Relaxed structures: Fm-3m YN(100) on P42/nmc ZrO2(001)

1 cell of YN(100) on 1 of ZrO2(001), with [01-1] along [100]; the film is strained by +4.1% and +4.1% in the plane and −1.6% along its normal. The learned potential PET-MAD placed the film on the substrate, for up to three pairs of terminations. DFT then relaxed up to 6 Å on each side of the interface, with the rest of the substrate held and the rest of the film rigid, and the same atoms of each slab alone.

The strained slab of Fm-3m YN(100) alone (10 N and 10 Y atoms), relaxed in r2SCAN+rVV10:
20
Lattice="3.5958 0 0 0 3.5958 0 0 0 34.56" pbc="T T F"
Y 3.513 0.315 6.539
N 1.682 2.12 6.572
N 3.499 0.32 8.845
Y 1.71 2.112 8.864
Y 3.503 0.317 11.269
N 1.705 2.115 11.269
N 3.503 0.317 13.672
Y 1.705 2.115 13.672
Y 3.503 0.317 16.076
N 1.705 2.115 16.076
N 3.503 0.317 18.48
Y 1.705 2.115 18.48
Y 3.503 0.317 20.884
N 1.705 2.115 20.884
N 3.503 0.317 23.288
Y 1.705 2.115 23.288
Y 3.509 0.319 25.701
N 1.696 2.112 25.717
N 3.494 0.312 28.001
Y 1.706 2.113 28.024
